Relaxed structures: P63/mmc Ti(0001) on Fm-3m Rb2PbCl6(111)

19 cells of Ti(0001) on 3 of Rb2PbCl6(111), with [8-1-70] along [1-21]; the film is strained by −2.8% and −2.8% in the plane and +1.7% along its normal. The learned potential PET-MAD placed the film on the substrate, for up to three pairs of terminations. DFT then relaxed up to 6 Å on each side of the interface, with the rest of the substrate held and the rest of the film rigid, and the same atoms of each slab alone.

The interface (Cl72Pb12Rb24Ti95), relaxed in r2SCAN+rVV10:
203
Lattice="0 12.4201 0 -10.7561 -6.2101 0 0 0 48" pbc="T T F"
Cl -8.944 -5.151 7.202
Cl -7.174 -2.091 7.198
Cl -8.993 1.053 7.212
Cl -5.358 1.059 7.202
Cl -1.823 1.053 7.212
Cl -3.588 4.119 7.198
Cl -5.408 7.263 7.212
Cl -1.773 7.269 7.202
Cl -0.003 10.329 7.198
Rb -3.585 -2.068 7.471
Rb -7.17 4.142 7.471
Rb 0.001 4.142 7.471
Pb -10.753 -6.206 8.617
Pb -7.168 0.004 8.617
Pb -3.583 6.214 8.617
Cl -8.942 -1.024 10.136
Cl -5.394 -1.022 10.135
Cl -7.172 2.054 10.138
Cl -0.001 2.054 10.138
Cl -8.98 5.188 10.135
Cl -5.357 5.186 10.136
Cl -1.809 5.188 10.135
Cl -3.586 8.264 10.138
Cl -1.771 11.396 10.136
Rb -7.17 -4.137 10.181
Rb -3.585 2.073 10.181
Rb 0.001 8.283 10.181
Cl -8.962 -3.106 13.089
Cl -5.379 -3.106 13.089
Rb -7.171 0 13.088
Cl -3.585 0.002 13.089
Rb 0 0 13.088
Cl -8.965 3.104 13.089
Cl -5.377 3.104 13.089
Cl -1.794 3.104 13.089
Cl -7.171 6.212 13.089
Rb -3.585 6.21 13.088
Cl 0 6.212 13.089
Cl -1.791 9.314 13.089
Pb -7.171 -4.14 14.552
Pb -3.585 2.07 14.552
Pb 0 8.28 14.552
Cl -8.962 -5.174 16.015
Cl -7.171 -2.071 16.015
Rb -3.585 -2.07 16.016
Cl -8.965 1.036 16.015
Cl -5.377 1.036 16.015
Cl -1.794 1.036 16.015
Rb -7.171 4.14 16.016
Cl -3.585 4.139 16.015
Rb 0 4.14 16.016
Cl -5.379 7.246 16.015
Cl -1.791 7.246 16.015
Cl 0 10.349 16.015
Rb -7.171 -4.14 18.943
Cl -8.965 -1.036 18.944
Cl -5.377 -1.036 18.944
Cl -1.794 -1.036 18.944
Cl -7.171 2.072 18.944
Rb -3.585 2.07 18.943
Cl 0 2.071 18.944
Cl -8.962 5.174 18.944
Cl -5.379 5.174 18.944
Cl -1.791 5.174 18.944
Cl -3.585 8.282 18.944
Rb 0 8.28 18.943
Pb -3.585 -2.07 20.407
Pb -7.171 4.14 20.407
Pb 0 4.14 20.407
Cl -8.965 -3.104 21.869
Cl -5.377 -3.104 21.869
Rb -7.171 0 21.871
Cl -3.585 -0.001 21.869
Rb 0 0 21.871
Cl -8.962 3.106 21.869
Cl -5.379 3.106 21.869
Cl -1.791 3.106 21.869
Cl -7.171 6.208 21.869
Rb -3.585 6.21 21.871
Cl 0 6.208 21.869
Cl -1.794 9.316 21.869
Rb -10.683 -1.996 24.387
Rb -7.249 4.217 24.378
Rb -3.611 10.284 24.383
Cl -4.098 4.126 25.148
Cl -1.616 6.964 25.23
Cl -5.002 0.612 25.429
Cl -8.824 6.939 25.398
Cl -1.591 1.679 25.507
Cl -5.249 7.656 25.488
Cl -0.54 10.469 25.462
Cl -7.685 -1.956 25.737
Cl -8.62 1.574 25.673
Pb -3.574 6.115 26.695
Pb -0.081 0.144 26.908
Pb -6.952 0.143 27.064
Rb -0.149 8.299 27.769
Rb -3.647 2.305 27.857
Rb -7.278 8.195 27.876
Cl -9.191 -0.514 29.418
Cl -1.666 5.266 29.531
Cl -8.743 5.54 29.534
Cl -3.28 8.003 29.469
Cl -7.844 2.382 29.615
Cl -5.573 5.593 29.563
Cl -5.863 -1.859 29.688
Cl -10.364 -3.854 29.783
Cl -1.346 10.913 29.784
Ti -10.627 -1.404 31.272
Ti -1.604 7.135 31.34
Ti -7.772 -1.156 31.358
Ti -9.553 1.184 31.361
Ti -8.61 3.851 31.441
Ti -10.209 6.194 31.398
Ti -7.283 6.48 31.382
Ti -4.552 6.918 31.432
Ti -3.152 9.514 31.363
Ti -5.438 4.111 31.503
Ti -6.178 -3.403 31.637
Ti -4.945 -0.597 31.594
Ti -2.31 -0.263 31.642
Ti -6.685 1.632 31.617
Ti -3.95 1.916 31.608
Ti -1.201 2.225 31.648
Ti -2.695 4.386 31.588
Ti -8.878 -3.592 31.737
Ti -0.458 9.656 31.699
Ti -9.287 -0.459 33.637
Ti -7.058 4.781 33.59
Ti -3.108 7.82 33.642
Ti -10.538 -2.955 33.733
Ti -4.746 -2.365 33.676
Ti -8.325 2.258 33.721
Ti -4.249 5.234 33.738
Ti -1.374 5.505 33.681
Ti -8.765 7.049 33.731
Ti -6.549 -0.083 33.77
Ti -0.78 0.591 33.791
Ti -9.9 4.598 33.814
Ti -6.009 7.424 33.816
Ti -0.283 8.013 33.778
Ti -2.019 10.427 33.785
Ti -7.57 -2.619 33.901
Ti -3.708 0.326 33.897
Ti -5.392 2.59 33.866
Ti -2.606 2.871 33.891
Ti -8.983 -3.645 36.175
Ti -6.152 -3.318 36.175
Ti -10.681 -1.357 36.175
Ti -7.851 -1.03 36.175
Ti -5.02 -0.703 36.175
Ti -2.189 -0.376 36.175
Ti -9.549 1.258 36.175
Ti -6.718 1.585 36.175
Ti -3.888 1.912 36.175
Ti -1.057 2.239 36.175
Ti -8.417 3.873 36.175
Ti -5.586 4.2 36.175
Ti -2.756 4.527 36.175
Ti -10.115 6.161 36.175
Ti -7.285 6.488 36.175
Ti -4.454 6.814 36.175
Ti -1.623 7.141 36.175
Ti -3.322 9.429 36.175
Ti -0.491 9.756 36.175
Ti -10.493 -2.994 38.569
Ti -7.663 -2.667 38.569
Ti -4.832 -2.34 38.569
Ti -9.361 -0.379 38.569
Ti -6.531 -0.052 38.569
Ti -3.7 0.274 38.569
Ti -0.87 0.601 38.569
Ti -8.229 2.236 38.569
Ti -5.398 2.562 38.569
Ti -2.568 2.889 38.569
Ti -9.927 4.524 38.569
Ti -7.097 4.85 38.569
Ti -4.266 5.177 38.569
Ti -1.436 5.504 38.569
Ti -8.795 7.138 38.569
Ti -5.965 7.465 38.569
Ti -3.134 7.792 38.569
Ti -0.303 8.119 38.569
Ti -2.002 10.407 38.569
Ti -8.989 -3.647 40.779
Ti -6.158 -3.32 40.779
Ti -10.687 -1.359 40.779
Ti -7.856 -1.032 40.779
Ti -5.026 -0.705 40.779
Ti -2.195 -0.379 40.779
Ti -9.555 1.256 40.779
Ti -6.724 1.582 40.779
Ti -3.893 1.909 40.779
Ti -1.063 2.236 40.779
Ti -8.422 3.87 40.779
Ti -5.592 4.197 40.779
Ti -2.761 4.524 40.779
Ti -10.121 6.158 40.779
Ti -7.29 6.485 40.779
Ti -4.46 6.812 40.779
Ti -1.629 7.139 40.779
Ti -3.327 9.427 40.779
Ti -0.497 9.754 40.779

The strained slab of P63/mmc Ti(0001) alone (Ti95), relaxed in r2SCAN+rVV10:
95
Lattice="0 12.4201 0 -10.7561 -6.2101 0 0 0 22.4" pbc="T T F"
Ti -8.975 -3.629 6.586
Ti -6.144 -3.302 6.586
Ti -10.674 -1.341 6.584
Ti -7.844 -1.013 6.583
Ti -5.013 -0.686 6.588
Ti -2.183 -0.359 6.588
Ti -9.54 1.275 6.585
Ti -6.71 1.601 6.584
Ti -3.881 1.928 6.579
Ti -1.05 2.254 6.588
Ti -8.409 3.889 6.585
Ti -5.578 4.216 6.587
Ti -2.749 4.542 6.585
Ti -10.107 6.177 6.582
Ti -7.278 6.504 6.585
Ti -4.447 6.831 6.584
Ti -1.615 7.157 6.588
Ti -3.315 9.445 6.581
Ti -0.484 9.771 6.586
Ti -10.477 -2.974 8.787
Ti -7.646 -2.647 8.785
Ti -4.814 -2.322 8.787
Ti -9.345 -0.36 8.785
Ti -6.516 -0.034 8.787
Ti -3.684 0.297 8.787
Ti -0.851 0.619 8.787
Ti -8.211 2.255 8.786
Ti -5.381 2.58 8.786
Ti -2.554 2.907 8.785
Ti -9.911 4.543 8.785
Ti -7.081 4.87 8.787
Ti -4.249 5.198 8.787
Ti -1.419 5.521 8.786
Ti -8.78 7.157 8.786
Ti -5.949 7.483 8.787
Ti -3.118 7.812 8.785
Ti -0.286 8.137 8.787
Ti -1.987 10.424 8.785
Ti -8.973 -3.63 11.201
Ti -6.142 -3.303 11.201
Ti -10.671 -1.342 11.201
Ti -7.841 -1.015 11.201
Ti -5.01 -0.688 11.201
Ti -2.18 -0.361 11.201
Ti -9.539 1.273 11.201
Ti -6.709 1.6 11.201
Ti -3.878 1.927 11.201
Ti -1.047 2.253 11.201
Ti -8.407 3.888 11.201
Ti -5.576 4.215 11.201
Ti -2.746 4.541 11.201
Ti -10.105 6.176 11.201
Ti -7.275 6.502 11.201
Ti -4.444 6.829 11.201
Ti -1.613 7.156 11.201
Ti -3.312 9.444 11.201
Ti -0.481 9.771 11.201
Ti -10.484 -2.979 13.595
Ti -7.653 -2.652 13.595
Ti -4.823 -2.325 13.595
Ti -9.351 -0.364 13.595
Ti -6.521 -0.038 13.595
Ti -3.69 0.289 13.595
Ti -0.86 0.616 13.595
Ti -8.219 2.25 13.595
Ti -5.389 2.577 13.595
Ti -2.558 2.904 13.595
Ti -9.918 4.538 13.595
Ti -7.087 4.865 13.595
Ti -4.256 5.192 13.595
Ti -1.426 5.519 13.595
Ti -8.785 7.153 13.595
Ti -5.955 7.48 13.595
Ti -3.124 7.807 13.595
Ti -0.294 8.134 13.595
Ti -1.992 10.422 13.595
Ti -8.979 -3.632 15.805
Ti -6.148 -3.305 15.805
Ti -10.677 -1.344 15.805
Ti -7.847 -1.018 15.805
Ti -5.016 -0.691 15.805
Ti -2.185 -0.364 15.805
Ti -9.545 1.27 15.805
Ti -6.714 1.597 15.805
Ti -3.884 1.924 15.805
Ti -1.053 2.251 15.805
Ti -8.413 3.885 15.805
Ti -5.582 4.212 15.805
Ti -2.752 4.539 15.805
Ti -10.111 6.173 15.805
Ti -7.28 6.5 15.805
Ti -4.45 6.827 15.805
Ti -1.619 7.154 15.805
Ti -3.318 9.441 15.805
Ti -0.487 9.768 15.805
